Relaxed surfaces of GeBeRb2Se2Te2 (C2/c)

Miller indices refer to the conventional cell with roughly a = 6.1 Å, b = 13.9 Å, c = 15.4 Å, beta = 126.1°. A slab's termination, or an adsorbate's site, needn't be the most stable one. Unless it was free, the lattice is the bulk crystal's, which may come from another functional.

A (021) slab (4 Be, 4 Ge, 8 Rb, 8 Se and 8 Te atoms), relaxed in r2SCAN+rVV10:
32
Lattice="6.1264 0 0 0.0367 14.1043 0 0 0 26.6749" pbc="T T F"
Rb 2.188 12.639 8.215
Te 2.43 2.361 8.351
Se 0.568 9.274 8.535
Rb 0.618 5.725 8.617
Se 3.731 7.104 9.661
Te 5.374 13.824 9.945
Be 5.221 8.734 10.138
Ge 0.794 1.723 10.213
Ge 2.17 8.796 10.194
Be 3.846 1.755 10.328
Se 5.353 3.396 10.795
Te 3.761 10.706 10.811
Se 2.341 1.266 11.945
Te 0.616 7.999 12.07
Rb 2.501 4.785 12.424
Rb 0.813 11.966 12.78
Rb 5.313 1.76 13.895
Rb 3.625 8.942 14.251
Te 5.511 5.728 14.605
Se 3.786 12.46 14.73
Te 2.365 3.02 15.864
Se 0.774 10.33 15.88
Be 2.28 11.971 16.347
Ge 3.956 4.93 16.481
Be 0.905 4.992 16.537
Ge 5.333 12.003 16.462
Te 0.789 14.006 16.73
Se 2.395 6.622 17.014
Se 5.559 4.452 18.139
Rb 5.508 8.001 18.058
Te 3.696 11.365 18.324
Rb 3.938 1.087 18.46

A (001) slab (2 Be, 2 Ge, 4 Rb, 4 Se and 4 Te atoms), relaxed in r2SCAN+rVV10:
16
Lattice="6.1264 0 0 3.0632 6.9569 0 0 0 25.3637" pbc="T T F"
Te 5.397 0.571 7.996
Rb 5.295 5.052 8.074
Se 2.194 3.121 8.478
Ge 3.785 1.765 9.572
Be 6.84 1.857 9.623
Se 5.334 2.974 10.892
Te 2.227 0.397 11.076
Rb 8.286 5.1 11.328
Rb 3.93 1.857 14.036
Te 3.863 6.56 14.288
Se 6.882 3.983 14.471
Be 5.376 5.1 15.74
Ge 2.305 5.192 15.792
Se 3.896 3.836 16.886
Rb 6.921 1.905 17.29
Te 6.819 6.386 17.368

A (130) slab (8 Be, 8 Ge, 16 Rb, 16 Se and 16 Te atoms), relaxed in r2SCAN+rVV10 with the first 30 atoms held:
64
Lattice="11.5259 0 0 -4.1698 13.4738 0 0 0 28.5463" pbc="T T F"
Se 5.958 5.721 11.77
Te -1.499 5.906 12.033
Rb 2.418 6.05 12.083
Be 4.735 10.887 12.24
Se 3.575 2.725 12.392
Rb -0.206 2.197 12.516
Te 7.511 2.363 12.517
Te 2.703 12.357 12.662
Rb -1.106 12.523 12.663
Se 6.639 11.996 12.787
Be 5.479 3.834 12.939
Rb 7.796 8.671 13.096
Te 0.187 8.814 13.146
Se 4.256 9 13.409
Ge 2.241 10.151 13.862
Ge 3.088 3.041 14.684
Se 1.073 4.192 15.138
Te 5.143 4.378 15.4
Rb 9.059 4.521 15.45
Be -0.15 9.359 15.608
Se 10.216 1.197 15.759
Rb 6.435 0.669 15.883
Te 2.626 0.835 15.884
Te -2.182 10.829 16.03
Rb 5.535 10.995 16.03
Se 1.755 10.468 16.154
Be 0.594 2.305 16.306
Rb 2.912 7.143 16.463
Te 6.828 7.286 16.514
Se -0.628 7.472 16.776
Ge 1.324 6.277 8.371
Te 3.428 7.522 8.415
Se -0.715 7.309 8.486
Rb 7.346 7.668 8.933
Se 8.402 4.31 8.987
Te 0.858 3.937 9.086
Rb 4.57 3.374 9.215
Se 0.159 13.415 9.204
Rb 7.805 0.431 9.34
Te 0.278 0.486 9.268
Be -1.756 12.708 9.29
Be -1.224 5.363 9.545
Rb 1.095 10.213 9.74
Te 5.023 10.407 9.78
Se -2.395 10.659 9.985
Ge 7.089 11.767 10.465
Ge 7.965 4.561 11.299
Ge -2.636 8.631 17.247
Ge 9.767 1.426 18.082
Se 7.724 2.533 18.561
Te 0.306 2.786 18.766
Rb 4.234 2.979 18.806
Be 6.554 7.83 19.002
Rb -2.476 12.761 19.206
Be 7.085 0.484 19.256
Rb 0.759 9.818 19.331
Te 5.051 12.707 19.279
Se 1 13.252 19.342
Te 4.471 9.255 19.46
Rb 9.509 5.525 19.614
Se 8.453 8.882 19.559
Te 1.902 5.67 20.132
Se 6.044 5.883 20.06
Ge 4.005 6.915 20.175

A (11-1) slab (4 Be, 4 Ge, 8 Rb, 8 Se and 8 Te atoms), relaxed in r2SCAN+rVV10 with the first 12 atoms held:
32
Lattice="7.6014 0 0 1.2492 12.5929 0 0 0 26.5672" pbc="T T F"
Se 8.238 12.376 11.426
Rb 6.638 9.021 11.579
Se 0.852 5.996 11.787
Ge 5.197 0.779 12.606
Rb 1.265 2.441 12.804
Te 4.604 11.692 13.154
Te 3.223 8.441 13.413
Rb 5.312 5.099 13.764
Ge 1.38 6.762 13.961
Se 5.725 1.544 14.781
Rb 1.188 11.112 14.988
Se 7.19 7.757 15.141
Te 5.836 9.633 7.829
Rb 7.94 5.761 8.474
Ge 4.107 8.304 8.891
Se 0.665 2.562 9.186
Rb 3.718 12.416 9.449
Se 2.082 9.04 9.678
Te 4.371 6.074 9.968
Be 6.789 1.671 10.227
Te 4.649 2.657 10.966
Be 2.516 7.385 11.214
Be 4.061 0.155 15.354
Te 1.928 4.883 15.601
Be 7.389 5.869 16.34
Te 2.206 1.467 16.599
Se 5.744 11.093 16.889
Rb 4.108 7.717 17.118
Se 5.912 4.978 17.381
Ge 3.719 11.829 17.677
Rb 6.238 1.78 18.093
Te 1.991 10.5 18.739

A (13-3) slab (8 Be, 8 Ge, 16 Rb, 16 Se and 16 Te atoms), relaxed in r2SCAN+rVV10 with the first 30 atoms held:
64
Lattice="11.5259 0 0 4.2284 13.4556 0 0 0 28.5248" pbc="T T F"
Rb 3.568 2.764 11.927
Te 7.484 2.897 11.853
Se 11.554 3.216 11.887
Rb 12.833 6.503 12.121
Be 10.364 11.388 12.083
Te 5.116 6.392 12.245
Se 9.052 6.247 12.599
Se 8.459 10.245 12.554
Te 12.395 10.1 12.908
Rb 4.678 9.99 13.032
Be 7.148 5.104 13.07
Rb 9.715 0.272 13.226
Te 5.799 0.14 13.3
Se 5.958 13.276 13.266
Ge 7.973 12.175 13.831
Ge 4.654 5.835 14.694
Te 2.6 4.415 15.225
Rb 10.209 4.282 15.299
Se 6.669 4.735 15.258
Rb 7.948 8.021 15.493
Be 5.479 12.906 15.455
Te 11.757 7.911 15.617
Se 15.101 11.763 15.926
Se 4.168 7.765 15.971
Te 7.511 11.618 16.28
Be 2.263 6.623 16.442
Rb 11.32 11.508 16.404
Se 8.371 1.338 16.638
Rb 4.831 1.791 16.598
Te 0.914 1.658 16.672
Te 0.78 1.277 8.379
Ge 2.862 2.601 8.353
Se 4.917 1.748 8.497
Rb 8.328 1.077 8.741
Te 9.931 4.741 8.798
Rb 5.941 5.185 8.925
Te 5.975 8.788 9.071
Se 2.32 4.67 9.172
Se 13.442 8.619 9.263
Be 3.862 9.602 9.256
Be 11.916 3.506 9.657
Rb 9.482 8.37 9.773
Rb 7.232 12.111 9.834
Se 10.78 11.655 9.883
Te 14.91 11.98 9.952
Ge 12.814 10.569 10.427
Ge 9.527 4.326 11.297
Ge 10.397 0.229 17.228
Ge 11.338 7.441 18.098
Te 9.243 6.03 18.573
Se 13.372 6.356 18.642
Rb 5.394 5.899 18.691
Rb 3.144 9.64 18.751
Be 8.008 1.049 18.868
Be 8.764 8.408 19.269
Se 10.71 9.391 19.262
Se 10.307 13.34 19.353
Te 6.652 9.222 19.453
Rb 6.686 12.825 19.6
Te 14.222 13.27 19.726
Rb 11.597 3.477 19.784
Se 3.481 2.806 20.028
Te 7.618 3.277 20.146
Ge 5.536 1.954 20.172

A (151) slab (10 Be, 10 Ge, 20 Rb, 20 Se and 20 Te atoms), relaxed in r2SCAN+rVV10 with the first 30 atoms held:
80
Lattice="14.1043 0 0 3.3916 16.4765 0 0 0 27.1007" pbc="T T F"
Be 5.434 13.067 11.501
Te 6.069 8.029 11.628
Se 10.731 12.812 12.035
Rb 2.144 7.993 12.129
Se 12.888 9.589 12.073
Ge 12.427 14.456 12.155
Rb 9.37 9.533 12.4
Rb 5.049 4.336 12.45
Rb 12.275 5.876 12.721
Ge 5.384 15.889 12.696
Se 3.688 1.057 12.815
Se 1.53 4.279 12.778
Te 8.349 5.839 13.223
Be 8.985 0.801 13.349
Te 10.99 2.362 13.454
Te 14.126 0.728 13.646
Be 2.026 2.289 13.752
Te 6.054 13.727 13.878
Se 7.324 2.033 14.285
Se 12.873 15.287 14.323
Ge 9.019 3.677 14.405
Rb 16.233 13.691 14.379
Rb 5.033 10.034 14.701
Rb 9.354 15.231 14.65
Ge 1.976 5.111 14.946
Se 15.619 9.977 15.028
Rb 12.259 11.574 14.972
Se 3.672 6.755 15.066
Te 8.333 11.537 15.473
Be 8.969 6.499 15.599
Se 4.956 9.292 8.266
Rb 8.476 9.321 8.315
Se 7.12 6.099 8.425
Rb 15.638 10.711 8.451
Ge 5.532 4.461 8.604
Te 11.837 10.958 8.74
Te 14.386 7.306 8.984
Te 6.115 2.139 9.086
Te 3.44 5.709 9.131
Be 12.546 5.702 9.323
Be 5.411 7.355 9.257
Se 12.669 3.689 9.625
Se 10.803 7.06 9.766
Ge 12.465 8.756 9.881
Rb 1.778 2.435 9.957
Rb 9.347 3.852 10.172
Ge 5.381 10.19 10.409
Rb 8.458 15.031 10.417
Rb 12.13 0.349 10.528
Se 4.968 15.053 10.52
Se 7.087 11.818 10.553
Te 8.366 0.165 10.985
Be 12.416 11.59 11.089
Te 14.423 13.163 11.229
Te 3.437 11.482 11.452
Te 10.965 8.085 15.649
Te 14.084 6.403 15.872
Be 1.987 7.976 16.012
Te 2.645 2.925 16.115
Se 7.316 7.748 16.547
Rb 12.986 2.741 16.573
Se 9.435 4.514 16.581
Rb 5.945 4.535 16.683
Ge 9.022 9.376 16.691
Rb 5.056 15.715 16.928
Rb 9.233 0.654 17.143
Ge 16.042 10.81 17.219
Se 3.6 12.507 17.334
Se 15.838 15.878 17.475
Be 8.992 12.211 17.844
Be 15.961 13.865 17.778
Te 4.896 0.951 18.014
Te 10.963 13.857 17.969
Te 14.121 12.261 18.117
Te 2.565 8.608 18.361
Ge 8.871 15.105 18.497
Rb 12.869 8.856 18.65
Se 7.283 13.467 18.676
Rb 5.927 10.246 18.786
Se 9.447 10.275 18.834

A (11-3) slab (6 Be, 6 Ge, 12 Rb, 12 Se and 12 Te atoms), relaxed in r2SCAN+rVV10:
48
Lattice="7.6014 0 0 -3.6884 14.856 0 0 0 30.9406" pbc="T T F"
Ge 2.637 2.103 7.729
Se 3.111 4.034 9.003
Te 0.945 1.057 9.414
Se 2.929 10.833 9.606
Te -0.452 4.98 10.068
Be 1.481 3.284 10.299
Rb 0.384 8.584 10.483
Rb -1.424 12.722 10.57
Rb 4.978 2.008 11.147
Te 4.309 9.715 11.526
Be 2.527 11.506 11.616
Rb 3.81 6.032 11.678
Te 3.118 13.856 12.183
Ge 0.12 4.863 12.54
Se 1.858 3.278 12.577
Se 0.739 11.02 12.884
Se 0.678 6.961 13.519
Ge 1.272 13.139 13.798
Se -0.495 14.682 13.815
Te 5.86 4.157 14.166
Te 4.689 8.163 14.66
Rb -2.381 11.835 14.841
Be -1.02 6.45 14.91
Rb 0.215 1.237 15.099
Rb 2.449 5.086 15.842
Be -0.004 14.729 16.03
Rb 1.357 9.344 16.099
Te 1.888 13.016 16.281
Te 4.405 2.166 16.775
Se -0.529 6.497 17.126
Ge 5.305 8.04 17.142
Se -1.703 14.219 17.422
Se -1.763 10.159 18.057
Ge 2.544 1.46 18.401
Se 0.806 3.045 18.363
Te 3.458 7.323 18.757
Rb 6.455 0.291 19.262
Be 4.049 9.673 19.324
Te 2.268 11.465 19.414
Rb 5.288 4.315 19.794
Rb 0.4 8.457 20.37
Rb -1.409 12.596 20.458
Be 1.182 3.039 20.642
Te 3.116 1.343 20.872
Se 3.648 10.346 21.334
Te 1.719 5.267 21.526
Se -0.447 2.289 21.937
Ge 0.027 4.22 23.212

A (10-1) slab (8 Be, 8 Ge, 16 Rb, 16 Se and 16 Te atoms), relaxed in r2SCAN+rVV10 with the first 20 atoms held:
64
Lattice="12.6547 0 0 0 13.9139 0 0 0 28.3743" pbc="T T F"
Ge 9.116 1.753 12.702
Ge 2.788 5.204 12.702
Be 9.116 8.795 12.702
Be 2.788 12.076 12.702
Se 7.552 9.976 13.848
Se 1.225 10.895 13.848
Te 7.262 0.434 13.862
Rb 0.772 1.919 13.89
Rb 7.099 5.037 13.89
Te 0.935 6.523 13.862
Se 9.929 3.019 14.526
Se 3.602 3.938 14.526
Te 10.219 7.391 14.513
Rb 4.055 8.876 14.485
Rb 10.382 11.994 14.485
Te 3.892 13.48 14.513
Be 8.365 1.838 15.672
Be 2.038 5.119 15.672
Ge 8.365 8.709 15.672
Ge 2.038 12.161 15.672
Rb 1.486 2.292 7.941
Rb 7.813 4.665 7.941
Se 10.877 3.137 8.275
Se 4.55 3.82 8.275
Te 11.848 7.731 8.292
Te 5.521 13.14 8.292
Be 10.024 2.253 9.866
Be 3.696 4.704 9.866
Ge 10.286 8.506 9.96
Ge 3.959 12.364 9.96
Te 8.088 7.579 10.697
Te 1.761 13.292 10.697
Rb 1.546 9.002 10.901
Rb 7.874 11.868 10.901
Se 8.286 3.111 10.972
Se 1.959 3.846 10.972
Rb 4.968 1.883 11.15
Rb 11.296 5.074 11.15
Te 10.903 0.468 11.388
Te 4.576 6.489 11.388
Se 10.799 9.965 11.663
Se 4.472 10.906 11.663
Se 6.682 3.008 16.711
Se 0.355 3.949 16.711
Te 6.578 7.424 16.986
Te 0.251 13.446 16.986
Rb 12.513 8.84 17.224
Rb 6.185 12.031 17.224
Se 9.195 10.068 17.402
Se 2.868 10.803 17.402
Rb 3.28 2.046 17.473
Rb 9.608 4.911 17.473
Te 9.393 0.622 17.678
Te 3.065 6.335 17.678
Ge 7.195 1.549 18.415
Ge 0.868 5.408 18.415
Be 7.458 9.21 18.509
Be 1.13 11.661 18.509
Te 5.633 0.774 20.082
Te 11.96 6.183 20.082
Se 6.604 10.094 20.1
Se 0.277 10.776 20.1
Rb 3.341 9.249 20.434
Rb 9.668 11.622 20.434

A (10-3) slab (10 Be, 10 Ge, 20 Rb, 20 Se and 20 Te atoms), relaxed in r2SCAN+rVV10:
80
Lattice="13.9139 0 0 0 15.307 0 0 0 26.7583" pbc="T T F"
Te 2.016 4.993 7.372
Te 4.941 12.646 7.372
Se 9.244 5.122 7.725
Se 11.627 12.776 7.725
Rb 12.561 4.164 8.351
Rb 5.391 5.307 8.354
Rb 8.31 11.818 8.351
Rb 1.565 12.96 8.354
Te 0.893 1.2 8.538
Te 6.064 8.853 8.538
Be 2.147 3.286 8.848
Be 4.81 10.939 8.848
Rb 4.971 0.521 8.896
Ge 8.882 3.289 8.926
Rb 1.986 8.175 8.896
Ge 11.989 10.942 8.926
Se 10.126 1.39 9.114
Se 10.744 9.044 9.114
Se 3.263 3.02 10.718
Te 7.215 3.216 10.749
Se 3.694 10.673 10.718
Te 13.656 10.87 10.749
Ge 1.836 1.116 10.926
Ge 5.121 8.77 10.926
Be 8.866 1.147 11.018
Be 12.005 8.8 11.018
Rb 8.855 6.683 11.071
Te 13.356 6.694 11.131
Te 7.515 14.348 11.131
Rb 12.016 14.337 11.071
Se 4.04 6.737 11.461
Se 2.917 14.39 11.461
Se 9.993 1.204 12.914
Se 10.877 8.857 12.914
Te 0.321 1.338 12.952
Te 6.636 8.991 12.952
Rb 5.151 1.363 13.374
Rb 1.806 4.786 13.384
Be 5.245 6.901 13.379
Ge 12.087 6.901 13.379
Rb 1.806 9.017 13.374
Rb 5.151 12.439 13.384
Be 1.712 14.555 13.379
Ge 8.783 14.555 13.379
Te 6.636 4.811 13.806
Se 10.877 4.945 13.844
Te 0.321 12.465 13.806
Se 9.993 12.599 13.844
Se 4.04 7.066 15.297
Se 2.917 14.719 15.297
Te 13.356 7.108 15.628
Te 7.515 14.762 15.628
Be 12.005 5.002 15.74
Rb 8.855 7.119 15.688
Be 8.866 12.656 15.74
Rb 12.016 14.773 15.688
Ge 5.121 5.033 15.833
Ge 1.836 12.686 15.833
Te 13.656 2.933 16.009
Se 3.694 3.129 16.041
Te 7.215 10.586 16.009
Se 3.263 10.783 16.041
Se 10.744 4.758 17.645
Se 10.126 12.412 17.645
Ge 11.989 2.86 17.832
Ge 8.882 10.514 17.832
Be 4.81 2.863 17.91
Rb 1.986 5.628 17.863
Be 2.147 10.517 17.91
Rb 4.971 13.281 17.863
Te 6.064 4.949 18.221
Te 0.893 12.603 18.221
Rb 1.565 0.842 18.404
Rb 8.31 1.984 18.408
Rb 5.391 8.496 18.404
Rb 12.561 9.638 18.408
Se 11.627 1.027 19.033
Se 9.244 8.68 19.033
Te 4.941 1.156 19.386
Te 2.016 8.81 19.386

A (132) slab (10 Be, 10 Ge, 20 Rb, 20 Se and 20 Te atoms), relaxed in r2SCAN+rVV10 with the first 32 atoms held:
80
Lattice="11.5259 0 0 5.5992 17.8497 0 0 0 29.2234" pbc="T T F"
Ge 6.216 5.002 12.38
Rb 9.563 2.353 12.596
Te 5.754 2.506 12.659
Se 1.818 2.888 12.68
Rb 10.924 10.815 13.033
Te 14.84 10.929 13.134
Be 7.862 13.19 13.077
Se 4.201 5.897 13.234
Se 7.384 11.002 13.447
Te 8.27 5.97 13.547
Be 3.722 3.709 13.604
Rb 12.187 6.084 13.648
Se 9.767 14.011 14.002
Te 5.831 14.392 14.023
Rb 13.548 14.546 14.086
Ge 5.368 11.897 14.301
Ge 1.332 2.316 14.922
Rb 10.278 17.517 15.137
Se 8.459 0.202 15.221
Te 6.469 17.67 15.201
Rb 6.039 8.129 15.575
Be 14.504 10.504 15.619
Te 9.956 8.243 15.676
Se 10.842 3.211 15.776
Se 14.025 8.316 15.989
Be 10.364 1.023 16.146
Te 3.386 3.284 16.089
Rb 7.302 3.398 16.19
Se 4.882 11.325 16.544
Te 12.472 11.707 16.565
Rb 8.663 11.86 16.628
Ge 12.01 9.211 16.843
Te 13.126 16.263 8.09
Rb 9.248 16.203 8.209
Se 5.749 16.589 8.438
Be 0.748 0.875 8.529
Se 2.682 1.541 8.711
Te 10.097 2.035 8.851
Rb 6.16 1.862 9.014
Ge 15.159 17.397 9.15
Rb 2.862 4.699 9.979
Te 10.655 5.253 10.071
Se 6.678 5.611 10.138
Ge 11.119 7.692 10.29
Rb 4.445 13.841 10.467
Be 12.809 15.92 10.541
Te 8.253 13.485 10.618
Se 9.086 8.604 10.81
Te 13.235 8.812 10.804
Be 8.577 6.397 11.034
Se 12.372 13.728 10.954
Rb 5.624 8.672 11.365
Se 14.687 16.856 11.42
Te 10.745 17.035 11.545
Rb 7.093 17.373 11.583
Ge 10.307 14.524 11.755
Ge 13.518 17.539 17.469
Rb 5.206 14.69 17.641
Te 13.08 15.028 17.679
Se 9.138 15.207 17.804
Rb 12.602 5.541 17.859
Be 9.649 7.816 18.189
Se 5.854 0.485 18.27
Te 4.991 5.401 18.42
Se 9.14 5.609 18.413
Te 9.973 0.728 18.605
Be 11.017 16.143 18.682
Rb 2.255 0.372 18.756
Ge 7.107 6.521 18.933
Se 11.548 8.602 19.086
Te 7.571 8.96 19.152
Rb 3.838 9.514 19.244
Ge 8.666 14.666 20.074
Rb 12.066 12.351 20.209
Te 8.129 12.178 20.372
Se 4.018 12.672 20.513
Be 5.952 13.338 20.695
Se 6.55 15.474 20.786
Rb 14.578 15.86 21.014
Te 10.699 15.799 21.133

A (131) slab (8 Be, 8 Ge, 16 Rb, 16 Se and 16 Te atoms), relaxed in r2SCAN+rVV10 with the first 30 atoms held:
64
Lattice="11.5259 0 0 0.7147 15.3754 0 0 0 26.8394" pbc="T T F"
Rb 10.924 12.086 11.25
Te 3.314 12.215 11.331
Te 5.116 0.402 11.634
Ge 6.216 6.245 11.567
Se 7.384 12.339 11.627
Se 9.052 0.022 11.677
Rb 1.307 0.564 11.672
Rb 9.563 3.668 12.217
Se 1.818 4.21 12.212
Te 5.754 3.83 12.254
Se 4.201 7.269 12.261
Ge 5.368 13.363 12.322
Te 8.27 7.393 12.558
Rb 0.661 7.522 12.639
Be 3.722 5.172 12.988
Be 2.978 12.207 13.851
Rb 6.039 9.857 14.201
Te 9.956 9.986 14.281
Ge 1.332 4.016 14.518
Se 2.499 10.11 14.578
Se 4.882 13.169 14.628
Te 0.946 13.549 14.585
Rb 8.663 13.711 14.622
Rb 4.678 1.439 15.168
Te 0.869 1.601 15.205
Se 8.459 1.981 15.162
Se 10.842 5.04 15.212
Ge 12.01 11.134 15.272
Te 3.386 5.164 15.509
Rb 7.302 5.293 15.589
Te 8.17 14.431 8.413
Be 0.656 1.557 8.462
Se 2.573 2.298 8.515
Rb 4.25 14.506 8.458
Rb 6.113 2.647 8.732
Te 9.994 2.714 8.675
Se 0.798 14.799 8.667
Ge 11.12 8.53 9.051
Te 10.638 6.09 9.241
Ge 9.505 0.279 9.342
Rb 2.834 5.613 9.256
Se 6.67 6.481 9.253
Se 9.098 9.531 9.425
Te 1.718 9.709 9.381
Be 8.576 7.393 10.005
Rb 5.645 9.7 9.971
Be 7.875 14.451 10.867
Be 10.35 2.928 15.972
Be 9.65 9.986 16.834
Rb 1.055 7.679 16.868
Se 9.128 7.848 17.415
Ge 8.006 1.724 17.498
Te 4.982 7.67 17.458
Se 11.556 10.898 17.587
Te 7.588 11.289 17.599
Rb 3.866 11.766 17.583
Ge 7.106 8.848 17.788
Rb 12.113 14.732 18.107
Se 5.902 2.58 18.172
Te 8.232 14.664 18.164
Se 4.127 15.081 18.324
Be 5.329 0.446 18.377
Rb 2.45 2.873 18.381
Te 10.056 2.947 18.426
